Relaxed structures from a DFT study of these cases:
- the reaction Hf(N2H4)* + N2H4(g) → Hf(N2H4)2* at a top Hf atom (originally bonded to 4 O and 3 Cl) on chlorinated monoclinic HfO2(-111), with 9.2 Cl per nm²
- the reaction Hf(N2H4)2* + 4 Cl* → Hf vacancy + HfCl4(N2H4)2(g) at a top Hf atom (originally bonded to 4 O and 3 Cl) on chlorinated monoclinic HfO2(-111), with 9.2 Cl per nm²
- the reaction Hf* + 4 Cl* → Hf vacancy + HfCl4(g) at a top Hf atom (originally bonded to 4 O and 3 Cl) on chlorinated monoclinic HfO2(-111), with 9.2 Cl per nm²
- the reaction Hf* + 4 Cl* + 2 N2H4(g) → Hf vacancy + HfCl4(N2H4)2(g) at a top Hf atom (originally bonded to 4 O and 3 Cl) on chlorinated monoclinic HfO2(-111), with 9.2 Cl per nm²
- a top Hf atom (originally bonded to 4 O and 3 Cl) carrying 1 N2H4 on chlorinated monoclinic HfO2(-111), with 9.2 Cl per nm²
- a top Hf atom (originally bonded to 4 O and 3 Cl) carrying 2 N2H4 on chlorinated monoclinic HfO2(-111), with 9.2 Cl per nm²

They can include metastable forms and reference structures, such as a clean host or a free molecule. Learned potentials proposed many of the starting structures, and made any amorphous part.

A slab (24 Cl, 8 H, 36 Hf, 4 N and 60 O atoms), relaxed in r2SCAN+rVV10 with the first 42 atoms held:
132
Lattice="11.8704 0 0 -4.9449 11.0328 0 0 0 30" pbc="T T F"
Cl 4.511 2.11 6
Cl -1.092 5.788 6.001
Cl 5.171 9.465 6
Cl -0.351 2.509 6.469
Cl 5.913 6.187 6.468
Cl 0.31 9.863 6.469
Cl 7.944 3.608 6.684
Cl 2.34 7.286 6.684
Cl -3.265 10.963 6.684
Cl 7.888 0.628 6.99
Cl 2.283 4.305 6.99
Cl -3.322 7.982 6.99
O 10.39 0.469 8.192
Hf 9.594 2.335 8.177
O 4.785 4.146 8.191
Hf 3.989 6.012 8.177
O -0.821 7.824 8.192
Hf -1.616 9.69 8.177
Hf 3.752 2.41 8.281
Hf -1.853 6.087 8.281
Hf 4.413 9.765 8.281
O 4.139 0.48 8.472
O -1.466 4.158 8.473
O 4.799 7.835 8.473
Hf 6.124 0.074 8.667
Hf 0.519 3.752 8.666
Hf 6.784 7.429 8.666
O 1.78 2.051 8.759
O 8.045 5.729 8.76
O 2.44 9.406 8.759
Hf 0.452 0.42 8.874
Hf 6.717 4.098 8.874
Hf 1.112 7.775 8.874
O 5.896 2.092 9.122
O 0.29 5.77 9.121
O 6.556 9.447 9.121
O -0.585 2.196 9.509
O 5.681 5.873 9.509
O 0.076 9.551 9.509
O 8.383 2.891 9.671
O 2.777 6.569 9.671
O -2.828 10.246 9.671
O 3.756 2.948 10.372
O -1.859 6.582 10.425
O 4.45 10.277 10.36
O 6.606 0.199 10.728
O 0.998 3.878 10.753
O 7.304 7.535 10.751
O 0.227 0.28 10.993
O 6.5 3.989 10.969
O 0.874 7.639 10.988
Hf 5.419 2.027 11.254
Hf -0.16 5.719 11.307
Hf 6.127 9.352 11.253
O 4.851 7.751 11.359
O 4.184 0.412 11.454
O -1.416 4.084 11.499
Hf -0.289 2.312 11.633
Hf 5.983 5.975 11.567
Hf 0.381 9.656 11.642
Hf 8.517 3.488 11.7
Hf 2.915 7.193 11.702
Hf -2.689 10.828 11.684
O -1.554 9.042 11.827
Hf 8.377 0.077 11.892
O 9.667 1.681 11.857
O 4.081 5.377 11.898
Hf 2.786 3.784 11.959
Hf -2.768 7.411 12.036
O 2.433 9.188 12.233
O 1.734 1.851 12.301
O 7.213 1.965 12.449
O 7.966 5.506 12.402
O 1.628 5.618 12.527
O -3.949 9.257 12.545
O 4.475 2.841 12.849
O 5.123 10.114 12.836
O -1.091 6.519 12.934
O 0.498 10.128 13.618
O -0.195 2.831 13.71
O 8.849 3.515 13.809
O 3.184 7.326 13.769
O -2.309 11.014 13.777
O 7.967 0.021 13.946
Cl 5.896 6.858 13.932
O 2.477 3.779 14.069
O -3.186 7.356 14.237
O 0.237 0.077 14.424
Hf 1.494 1.692 14.411
Hf 2.23 9.076 14.441
O 6.459 3.872 14.517
Hf 7.868 5.334 14.537
Hf 7.568 1.972 14.56
Hf 2.261 5.808 14.624
Hf -3.421 9.409 14.636
O 0.897 7.423 14.752
Hf 5.108 10.584 14.764
Hf 4.512 3.259 14.867
O -1.444 8.996 14.888
O 5.701 1.454 15.001
Hf -1.083 7.055 15.047
O 9.599 1.442 15.104
Hf -0.643 10.967 15.123
Hf -1.448 3.307 15.213
O -2.138 5.243 15.28
O 3.255 1.757 15.403
O 3.847 9.295 15.543
O 3.926 5.108 15.684
Cl 0.426 4.92 16.115
Cl 6.608 9.075 16.271
Cl 1.064 9.971 16.647
Cl 0.217 2 16.704
Cl 8.368 3.078 16.849
Cl 6.841 5.923 16.897
Cl -2.519 10.553 16.875
Cl 2.465 7.004 17.254
Cl 5.144 3.103 17.442
Cl -1.457 7.293 17.43
H 2.094 3.722 17.627
Hf 4.401 5.519 17.671
H 4.863 8.326 17.685
N 2.606 4.177 18.384
N 4.916 7.661 18.46
H 6.889 7.888 18.599
H 1.136 5.45 18.827
H 3.047 3.401 18.874
H 4.134 7.927 19.055
N 6.102 8.01 19.231
N 1.579 4.664 19.297
H 6.19 7.26 19.914
H 2.094 5.065 20.078
Cl 4.832 5.172 20.051

A slab (24 Cl, 8 H, 36 Hf, 4 N and 60 O atoms), relaxed in r2SCAN+rVV10 with the first 42 atoms held:
132
Lattice="11.8704 0 0 -4.9449 11.0328 0 0 0 30" pbc="T T F"
Cl 4.511 2.11 6
Cl -1.092 5.788 6.001
Cl 5.171 9.465 6
Cl -0.351 2.509 6.469
Cl 5.913 6.187 6.468
Cl 0.31 9.863 6.469
Cl 7.944 3.608 6.684
Cl 2.34 7.286 6.684
Cl -3.265 10.963 6.684
Cl 7.888 0.628 6.99
Cl 2.283 4.305 6.99
Cl -3.322 7.982 6.99
O 10.39 0.469 8.192
Hf 9.594 2.335 8.177
O 4.785 4.146 8.191
Hf 3.989 6.012 8.177
O -0.821 7.824 8.192
Hf -1.616 9.69 8.177
Hf 3.752 2.41 8.281
Hf -1.853 6.087 8.281
Hf 4.413 9.765 8.281
O 4.139 0.48 8.472
O -1.466 4.158 8.473
O 4.799 7.835 8.473
Hf 6.124 0.074 8.667
Hf 0.519 3.752 8.666
Hf 6.784 7.429 8.666
O 1.78 2.051 8.759
O 8.045 5.729 8.76
O 2.44 9.406 8.759
Hf 0.452 0.42 8.874
Hf 6.717 4.098 8.874
Hf 1.112 7.775 8.874
O 5.896 2.092 9.122
O 0.29 5.77 9.121
O 6.556 9.447 9.121
O -0.585 2.196 9.509
O 5.681 5.873 9.509
O 0.076 9.551 9.509
O 8.383 2.891 9.671
O 2.777 6.569 9.671
O -2.828 10.246 9.671
O 3.756 2.949 10.372
O -1.859 6.582 10.425
O 4.45 10.277 10.361
O 6.607 0.198 10.728
O 0.998 3.878 10.753
O 7.304 7.536 10.751
O 0.228 0.28 10.993
O 6.5 3.988 10.969
O 0.874 7.638 10.987
Hf 5.419 2.027 11.254
Hf -0.16 5.719 11.307
Hf 6.127 9.352 11.253
O 4.851 7.751 11.358
O 4.185 0.412 11.454
O -1.417 4.084 11.499
Hf -0.289 2.312 11.632
Hf 5.984 5.975 11.566
Hf 0.382 9.655 11.642
Hf 8.517 3.487 11.7
Hf 2.915 7.192 11.702
Hf -2.688 10.829 11.684
O -1.555 9.043 11.826
Hf 8.377 0.076 11.893
O 9.668 1.68 11.855
O 4.081 5.377 11.898
Hf 2.786 3.784 11.96
Hf -2.768 7.412 12.036
O 2.434 9.187 12.234
O 1.734 1.851 12.301
O 7.212 1.962 12.449
O 7.966 5.506 12.4
O 1.628 5.618 12.53
O -3.949 9.259 12.545
O 4.473 2.841 12.849
O 5.124 10.114 12.837
O -1.088 6.524 12.934
O 0.499 10.126 13.618
O -0.194 2.831 13.708
O 8.847 3.511 13.806
O 3.183 7.324 13.771
O -2.309 11.016 13.778
O 7.968 0.019 13.948
Cl 5.894 6.858 13.93
O 2.476 3.78 14.071
O -3.186 7.358 14.233
O 0.237 0.079 14.427
Hf 1.495 1.694 14.411
Hf 2.23 9.075 14.443
O 6.459 3.87 14.514
Hf 7.865 5.335 14.536
Hf 7.569 1.97 14.559
Hf 2.261 5.807 14.627
Hf -3.421 9.41 14.636
O 0.902 7.425 14.769
Hf 5.108 10.58 14.766
Hf 4.511 3.261 14.868
O -1.444 8.999 14.887
O 5.701 1.453 14.997
Hf -1.086 7.057 15.049
O 9.602 1.439 15.103
Hf -0.642 10.967 15.122
Hf -1.449 3.306 15.208
O -2.139 5.241 15.269
O 3.257 1.758 15.405
O 3.846 9.289 15.546
O 3.92 5.108 15.694
Cl 0.409 4.933 16.109
Cl 6.61 9.076 16.271
Cl 1.064 9.968 16.648
Cl 0.225 2.012 16.704
Cl 8.374 3.075 16.848
Cl 6.848 5.92 16.888
Cl -2.512 10.56 16.883
Cl 2.449 6.965 17.319
Cl 5.158 3.1 17.429
Cl -1.514 7.296 17.417
H 1.956 3.978 17.668
Hf 4.413 5.496 17.688
H 4.857 8.306 17.679
N 2.554 4.244 18.45
N 4.928 7.647 18.459
H 6.901 7.882 18.579
H 2.914 2.302 18.671
H 1.971 4.899 18.969
H 4.15 7.909 19.06
N 6.117 8.016 19.213
N 2.614 3.053 19.288
H 3.402 3.214 19.913
H 6.214 7.279 19.91
Cl 4.933 5.159 20.045

A slab (24 Cl, 8 H, 36 Hf, 4 N and 60 O atoms), relaxed in r2SCAN+rVV10 with the first 42 atoms held:
132
Lattice="11.8704 0 0 -4.9449 11.0328 0 0 0 30" pbc="T T F"
Cl 4.511 2.11 6
Cl -1.092 5.788 6.001
Cl 5.171 9.465 6
Cl -0.351 2.509 6.469
Cl 5.913 6.187 6.468
Cl 0.31 9.863 6.469
Cl 7.944 3.608 6.684
Cl 2.34 7.286 6.684
Cl -3.265 10.963 6.684
Cl 7.888 0.628 6.99
Cl 2.283 4.305 6.99
Cl -3.322 7.982 6.99
O 10.39 0.469 8.192
Hf 9.594 2.335 8.177
O 4.785 4.146 8.191
Hf 3.989 6.012 8.177
O -0.821 7.824 8.192
Hf -1.616 9.69 8.177
Hf 3.752 2.41 8.281
Hf -1.853 6.087 8.281
Hf 4.413 9.765 8.281
O 4.139 0.48 8.472
O -1.466 4.158 8.473
O 4.799 7.835 8.473
Hf 6.124 0.074 8.667
Hf 0.519 3.752 8.666
Hf 6.784 7.429 8.666
O 1.78 2.051 8.759
O 8.045 5.729 8.76
O 2.44 9.406 8.759
Hf 0.452 0.42 8.874
Hf 6.717 4.098 8.874
Hf 1.112 7.775 8.874
O 5.896 2.092 9.122
O 0.29 5.77 9.121
O 6.556 9.447 9.121
O -0.585 2.196 9.509
O 5.681 5.873 9.509
O 0.076 9.551 9.509
O 8.383 2.891 9.671
O 2.777 6.569 9.671
O -2.828 10.246 9.671
O 3.756 2.949 10.372
O -1.859 6.582 10.426
O 4.45 10.276 10.36
O 6.605 0.199 10.728
O 0.999 3.877 10.753
O 7.304 7.535 10.751
O 0.228 0.28 10.994
O 6.5 3.99 10.969
O 0.873 7.638 10.987
Hf 5.418 2.027 11.254
Hf -0.159 5.718 11.307
Hf 6.128 9.352 11.253
O 4.851 7.751 11.359
O 4.183 0.412 11.454
O -1.415 4.084 11.499
Hf -0.288 2.312 11.633
Hf 5.984 5.974 11.567
Hf 0.379 9.656 11.639
Hf 8.517 3.489 11.7
Hf 2.915 7.192 11.7
Hf -2.69 10.827 11.686
O -1.555 9.041 11.827
Hf 8.377 0.079 11.891
O 9.668 1.681 11.856
O 4.081 5.377 11.898
Hf 2.787 3.783 11.961
Hf -2.768 7.41 12.037
O 2.43 9.188 12.23
O 1.734 1.851 12.304
O 7.213 1.966 12.447
O 7.967 5.506 12.403
O 1.63 5.618 12.527
O -3.95 9.255 12.546
O 4.476 2.84 12.849
O 5.123 10.114 12.836
O -1.091 6.517 12.934
O 0.494 10.125 13.618
O -0.195 2.83 13.711
O 8.849 3.516 13.809
O 3.185 7.33 13.768
O -2.311 11.012 13.779
O 7.964 0.022 13.942
Cl 5.896 6.855 13.932
O 2.481 3.782 14.072
O -3.185 7.354 14.238
O 0.236 0.075 14.426
Hf 1.492 1.691 14.413
Hf 2.222 9.077 14.43
O 6.46 3.871 14.518
Hf 7.869 5.334 14.54
Hf 7.567 1.971 14.559
Hf 2.266 5.809 14.628
Hf -3.425 9.404 14.641
O 0.896 7.424 14.749
Hf 5.112 10.584 14.763
Hf 4.513 3.26 14.869
O -1.445 8.995 14.892
O 5.7 1.451 14.999
Hf -1.082 7.054 15.049
O 9.601 1.44 15.095
Hf -0.648 10.967 15.123
Hf -1.449 3.305 15.214
O -2.138 5.242 15.288
O 3.254 1.756 15.402
O 3.835 9.303 15.542
O 3.938 5.116 15.681
Cl 0.43 4.909 16.109
Cl 6.601 9.06 16.268
Cl 1.066 9.971 16.649
Cl 0.212 1.994 16.706
Cl 8.365 3.065 16.848
Cl 6.857 5.919 16.909
Cl -2.522 10.551 16.877
Cl 2.464 6.987 17.234
Cl 5.133 3.114 17.431
Cl -1.412 7.293 17.434
H 4.102 9.069 17.497
H 2.093 3.759 17.656
Hf 4.403 5.546 17.667
H 5.993 7.861 18.283
N 2.624 4.205 18.406
N 4.367 8.975 18.481
N 5.036 7.683 18.583
H 3.068 3.424 18.884
H 1.158 5.477 18.871
H 3.484 8.865 18.969
N 1.62 4.7 19.339
H 5.121 7.488 19.578
Cl 4.921 5.126 20.024
H 2.152 5.111 20.103

A slab (24 Cl, 8 H, 36 Hf, 4 N and 60 O atoms), relaxed in r2SCAN+rVV10 with the first 42 atoms held:
132
Lattice="11.8704 0 0 -4.9449 11.0328 0 0 0 30" pbc="T T F"
Cl 4.511 2.11 6
Cl -1.092 5.788 6.001
Cl 5.171 9.465 6
Cl -0.351 2.509 6.469
Cl 5.913 6.187 6.468
Cl 0.31 9.863 6.469
Cl 7.944 3.608 6.684
Cl 2.34 7.286 6.684
Cl -3.265 10.963 6.684
Cl 7.888 0.628 6.99
Cl 2.283 4.305 6.99
Cl -3.322 7.982 6.99
O 10.39 0.469 8.192
Hf 9.594 2.335 8.177
O 4.785 4.146 8.191
Hf 3.989 6.012 8.177
O -0.821 7.824 8.192
Hf -1.616 9.69 8.177
Hf 3.752 2.41 8.281
Hf -1.853 6.087 8.281
Hf 4.413 9.765 8.281
O 4.139 0.48 8.472
O -1.466 4.158 8.473
O 4.799 7.835 8.473
Hf 6.124 0.074 8.667
Hf 0.519 3.752 8.666
Hf 6.784 7.429 8.666
O 1.78 2.051 8.759
O 8.045 5.729 8.76
O 2.44 9.406 8.759
Hf 0.452 0.42 8.874
Hf 6.717 4.098 8.874
Hf 1.112 7.775 8.874
O 5.896 2.092 9.122
O 0.29 5.77 9.121
O 6.556 9.447 9.121
O -0.585 2.196 9.509
O 5.681 5.873 9.509
O 0.076 9.551 9.509
O 8.383 2.891 9.671
O 2.777 6.569 9.671
O -2.828 10.246 9.671
O 3.771 2.922 10.376
O -1.88 6.589 10.419
O 4.455 10.28 10.375
O 6.62 0.206 10.734
O 0.997 3.853 10.732
O 7.292 7.54 10.759
O 0.236 0.276 10.999
O 6.499 3.984 10.965
O 0.876 7.646 10.996
Hf 5.446 2.019 11.253
Hf -0.194 5.707 11.272
Hf 6.128 9.368 11.273
O 4.853 7.765 11.401
O 4.205 0.409 11.486
O -1.416 4.084 11.508
Hf -0.271 2.301 11.639
Hf 5.969 5.977 11.559
Hf 0.398 9.655 11.648
Hf 8.521 3.483 11.703
Hf 2.914 7.198 11.705
Hf -2.674 10.809 11.692
O 4.059 5.374 11.834
O -1.546 9.032 11.82
Hf 8.396 0.084 11.915
O 9.667 1.695 11.852
Hf 2.8 3.768 11.941
Hf -2.78 7.425 12.045
O 2.46 9.214 12.241
O 1.785 1.824 12.277
O 7.938 5.502 12.393
O 1.577 5.563 12.443
O 7.228 1.981 12.47
O -3.955 9.252 12.57
O 4.533 2.883 12.855
O -1.115 6.523 12.931
O 5.169 10.172 12.874
O 0.502 10.068 13.638
O -0.174 2.731 13.665
O 3.018 7.249 13.736
O -2.308 10.955 13.791
O 8.872 3.562 13.862
O 8.024 0.064 13.987
Cl 5.767 6.722 13.983
O 2.534 3.745 14.061
O -3.228 7.324 14.235
Hf 1.527 1.667 14.38
Hf 7.821 5.343 14.516
Hf 1.857 5.724 14.499
Hf 2.245 9.032 14.456
O 0.252 0.086 14.561
Hf 7.616 1.971 14.6
O 6.481 3.823 14.695
Hf -3.432 9.377 14.696
Hf 5.111 10.649 14.825
O 5.692 1.43 14.929
Hf 4.524 3.171 14.86
O 0.881 7.484 14.946
O -1.465 8.919 14.974
O 0.059 5.056 15.057
Hf -1.102 6.919 15.069
Hf -0.631 10.883 15.148
Hf -1.305 3.506 15.223
O 9.679 1.562 15.26
O 3.305 1.689 15.394
O 3.862 9.284 15.51
O 9.504 5.252 15.556
Cl 3.583 5.368 16.222
Cl 6.562 8.945 16.267
Cl 0.642 2.456 16.613
Cl 1.11 9.992 16.679
Cl 6.848 5.769 16.939
Cl -2.54 10.518 16.918
Cl 7.83 2.213 17.168
Cl -0.985 7.104 17.521
Cl 4.913 2.983 17.712
N -1.58 3.736 17.709
H 9.318 5.446 17.909
H -0.673 4.132 17.957
H 10.247 2.801 18.11
N 9.288 4.539 18.387
Hf 6.978 4.014 18.769
H 3.946 4.978 19.077
H 9.626 4.739 19.327
N 4.284 5.173 20.019
H 4.821 6.037 19.957
Cl 7.465 5.992 20.113
N 5.268 4.133 20.302
Cl 7.818 2.485 20.39
H 4.745 3.265 20.393
H 5.643 4.34 21.224

A slab (24 Cl, 8 H, 36 Hf, 4 N and 60 O atoms), relaxed in r2SCAN+rVV10 with the first 42 atoms held:
132
Lattice="11.8704 0 0 -4.9449 11.0328 0 0 0 30" pbc="T T F"
Cl 4.511 2.11 6
Cl -1.092 5.788 6.001
Cl 5.171 9.465 6
Cl -0.351 2.509 6.469
Cl 5.913 6.187 6.468
Cl 0.31 9.863 6.469
Cl 7.944 3.608 6.684
Cl 2.34 7.286 6.684
Cl -3.265 10.963 6.684
Cl 7.888 0.628 6.99
Cl 2.283 4.305 6.99
Cl -3.322 7.982 6.99
O 10.39 0.469 8.192
Hf 9.594 2.335 8.177
O 4.785 4.146 8.191
Hf 3.989 6.012 8.177
O -0.821 7.824 8.192
Hf -1.616 9.69 8.177
Hf 3.752 2.41 8.281
Hf -1.853 6.087 8.281
Hf 4.413 9.765 8.281
O 4.139 0.48 8.472
O -1.466 4.158 8.473
O 4.799 7.835 8.473
Hf 6.124 0.074 8.667
Hf 0.519 3.752 8.666
Hf 6.784 7.429 8.666
O 1.78 2.051 8.759
O 8.045 5.729 8.76
O 2.44 9.406 8.759
Hf 0.452 0.42 8.874
Hf 6.717 4.098 8.874
Hf 1.112 7.775 8.874
O 5.896 2.092 9.122
O 0.29 5.77 9.121
O 6.556 9.447 9.121
O -0.585 2.196 9.509
O 5.681 5.873 9.509
O 0.076 9.551 9.509
O 8.383 2.891 9.671
O 2.777 6.569 9.671
O -2.828 10.246 9.671
O 3.768 2.919 10.367
O -1.878 6.597 10.417
O 4.45 10.277 10.38
O 6.626 0.203 10.735
O 0.996 3.854 10.731
O 7.289 7.548 10.756
O 0.235 0.276 10.996
O 6.493 3.981 10.966
O 0.878 7.646 10.998
Hf 5.462 2.008 11.233
Hf -0.195 5.713 11.28
Hf 6.124 9.366 11.264
O 4.849 7.759 11.402
O 4.206 0.407 11.468
O -1.418 4.086 11.503
Hf -0.28 2.296 11.633
Hf 5.969 5.977 11.563
Hf 8.514 3.491 11.704
Hf 2.912 7.19 11.719
Hf 0.396 9.656 11.657
Hf -2.673 10.82 11.696
O 9.66 1.697 11.845
O -1.545 9.042 11.835
Hf 8.392 0.086 11.934
Hf 2.78 3.761 11.921
O 4.062 5.358 11.854
Hf -2.783 7.427 12.043
O 1.769 1.824 12.297
O 2.456 9.203 12.258
O 7.937 5.52 12.383
O 7.222 1.984 12.485
O 1.575 5.565 12.462
O -3.949 9.265 12.57
O 4.508 2.834 12.822
O -1.11 6.54 12.926
O 5.17 10.169 12.866
O 0.506 10.108 13.645
O -0.181 2.737 13.653
O 8.867 3.584 13.832
O 3.036 7.23 13.754
O -2.292 10.991 13.805
O 8.006 0.054 14.002
O 2.524 3.733 14.04
Cl 5.792 6.766 13.981
O -3.209 7.339 14.238
Hf 1.515 1.683 14.424
Hf 7.842 5.362 14.54
Hf 1.894 5.702 14.526
Hf 2.256 9.033 14.47
O 0.267 0.081 14.582
Hf 7.649 1.993 14.635
O 6.444 3.88 14.642
Hf -3.396 9.388 14.68
Hf 4.532 3.167 14.766
Hf 5.128 10.617 14.812
O 0.077 5.055 15.007
O 0.92 7.474 14.977
O -1.436 8.94 14.971
O 5.724 1.477 15.052
O 9.705 1.512 15.13
Hf -1.062 6.926 15.072
Hf -1.333 3.491 15.164
Hf -0.616 10.902 15.172
O 3.308 1.721 15.436
O -2.312 5.284 15.547
O 3.889 9.247 15.501
Cl 3.699 5.148 16.268
Cl 6.624 8.917 16.282
Cl 0.445 2.516 16.659
N 6.963 5.816 16.684
H 6.244 6.543 16.727
Cl 1.139 9.999 16.682
Cl 8.274 2.973 16.909
Cl -2.538 10.535 16.924
H 6.488 4.965 17
Cl -1.014 7.164 17.52
H 8.717 5.562 17.605
H 8.182 7.083 17.616
N 7.879 6.121 17.771
Cl 5.743 4.049 19.107
Cl 5.64 7.565 19.287
H -2.63 7.702 19.501
Hf 7.101 5.793 20.026
Cl 9.146 4.541 20.118
N -3.274 7.583 20.285
H -3.789 8.461 20.331
H -1.844 6.729 21.357
N -2.403 7.573 21.465
H -3.024 7.363 22.244
Cl 6.571 5.873 22.307

A slab (24 Cl, 8 H, 36 Hf, 4 N and 60 O atoms), relaxed in r2SCAN+rVV10 with the first 42 atoms held:
132
Lattice="11.8704 0 0 -4.9449 11.0328 0 0 0 30" pbc="T T F"
Cl 4.511 2.11 6
Cl -1.092 5.788 6.001
Cl 5.171 9.465 6
Cl -0.351 2.509 6.469
Cl 5.913 6.187 6.468
Cl 0.31 9.863 6.469
Cl 7.944 3.608 6.684
Cl 2.34 7.286 6.684
Cl -3.265 10.963 6.684
Cl 7.888 0.628 6.99
Cl 2.283 4.305 6.99
Cl -3.322 7.982 6.99
O 10.39 0.469 8.192
Hf 9.594 2.335 8.177
O 4.785 4.146 8.191
Hf 3.989 6.012 8.177
O -0.821 7.824 8.192
Hf -1.616 9.69 8.177
Hf 3.752 2.41 8.281
Hf -1.853 6.087 8.281
Hf 4.413 9.765 8.281
O 4.139 0.48 8.472
O -1.466 4.158 8.473
O 4.799 7.835 8.473
Hf 6.124 0.074 8.667
Hf 0.519 3.752 8.666
Hf 6.784 7.429 8.666
O 1.78 2.051 8.759
O 8.045 5.729 8.76
O 2.44 9.406 8.759
Hf 0.452 0.42 8.874
Hf 6.717 4.098 8.874
Hf 1.112 7.775 8.874
O 5.896 2.092 9.122
O 0.29 5.77 9.121
O 6.556 9.447 9.121
O -0.585 2.196 9.509
O 5.681 5.873 9.509
O 0.076 9.551 9.509
O 8.383 2.891 9.671
O 2.777 6.569 9.671
O -2.828 10.246 9.671
O 3.766 2.923 10.359
O -1.878 6.595 10.422
O 4.451 10.281 10.385
O 6.623 0.195 10.731
O 0.994 3.856 10.728
O 7.288 7.546 10.761
O 0.237 0.272 10.995
O 6.494 3.986 10.964
O 0.881 7.648 11
Hf 5.464 2.006 11.23
Hf -0.197 5.71 11.282
Hf 6.117 9.372 11.275
O 4.852 7.761 11.416
O 4.208 0.406 11.478
O -1.419 4.084 11.51
Hf -0.273 2.289 11.612
Hf 5.973 5.977 11.567
Hf 8.507 3.485 11.71
Hf 2.913 7.195 11.719
Hf 0.399 9.653 11.657
Hf -2.669 10.813 11.693
O -1.545 9.036 11.831
Hf 8.39 0.096 11.939
O 9.669 1.698 11.853
Hf 2.783 3.767 11.913
O 4.06 5.368 11.852
Hf -2.784 7.421 12.049
O 1.779 1.82 12.286
O 2.465 9.21 12.265
O 7.938 5.515 12.394
O 7.219 1.978 12.457
O 1.576 5.571 12.463
O -3.949 9.257 12.58
O 4.505 2.858 12.802
O -1.116 6.53 12.934
O 5.174 10.185 12.881
O -0.156 2.747 13.622
O 0.508 10.072 13.645
O 8.852 3.561 13.849
O 3.034 7.239 13.759
O -2.294 10.985 13.803
O 8.027 0.082 14.014
O 2.523 3.733 14.035
Cl 5.788 6.744 14.007
O -3.208 7.317 14.261
Hf 1.533 1.679 14.415
Hf 1.907 5.711 14.528
Hf 2.252 9.037 14.476
O 0.261 0.102 14.576
Hf 7.844 5.352 14.558
Hf 7.623 1.995 14.682
Hf 4.527 3.157 14.75
O 6.443 3.876 14.651
Hf -3.406 9.384 14.686
Hf 5.115 10.659 14.832
O 5.675 1.443 14.916
O 0.083 5.07 14.99
O 0.916 7.472 15.001
O -1.443 8.924 14.959
Hf -1.281 3.484 15.102
Hf -1.072 6.911 15.077
O 9.696 1.572 15.242
Hf -0.625 10.892 15.162
O 3.302 1.723 15.447
O 3.884 9.274 15.505
O -2.319 5.209 15.584
Cl 3.693 5.136 16.274
Cl 6.598 8.947 16.257
Cl 0.464 2.547 16.643
N 7.022 5.791 16.745
Cl 1.127 10.019 16.681
H 6.269 5.126 16.939
H 6.569 6.703 16.867
Cl -2.549 10.529 16.909
Cl 7.727 2.561 17.067
Cl -1.106 7.166 17.524
H 8.747 6.204 17.705
H 8.235 4.679 17.855
N 7.906 5.646 17.894
Cl 5.77 7.611 19.187
Cl 5.515 4.137 19.334
H -2.716 7.69 19.455
Hf 7.039 5.788 20.125
N -3.265 7.526 20.3
Cl 8.995 4.402 20.354
H 8.087 8.394 20.429
H -1.762 6.629 21.228
N -2.28 7.491 21.384
H -2.828 7.301 22.222
Cl 6.525 6.108 22.39

A molecule (4 Cl, 8 H, 1 Hf and 4 N atoms), relaxed in r2SCAN+rVV10:
17
pbc="F F F"
Hf -0.983 -0.989 0.781
Cl 0.706 -0.462 2.434
Cl -2.044 -0.917 -1.386
Cl -0.931 -3.319 1.058
Cl -2.846 -0.214 2.007
N 0.927 -1.222 -0.595
N 1.197 -0.426 -1.795
H 0.916 -2.19 -0.911
H 1.765 -1.151 -0.023
H 0.321 -0.46 -2.314
H 1.261 0.531 -1.444
N -0.629 1.335 0.277
N 0.719 1.84 0.229
H -1.052 1.478 -0.635
H -1.202 1.826 0.962
H 0.706 2.853 0.285
H 1.171 1.486 1.07

A molecule (4 Cl, 8 H, 1 Hf and 4 N atoms), relaxed in r2SCAN+rVV10:
17
pbc="F F F"
Hf 0.672 -0.007 0.864
Cl 0.565 1.313 2.82
Cl 1.635 1.613 -0.645
Cl -1.042 -1.618 1.408
Cl 2.582 -1.346 1.231
N 0.575 -1.144 -1.22
N 0.554 -2.609 -1.266
H -0.171 -0.848 -1.845
H 1.421 -0.862 -1.71
H 1.401 -2.882 -0.771
H -0.19 -2.866 -0.62
N -1.315 1.152 0.266
N -1.343 2.617 0.249
H -1.738 0.867 -0.614
H -2.001 0.867 0.962
H -1.077 2.879 1.196
H -0.528 2.874 -0.305
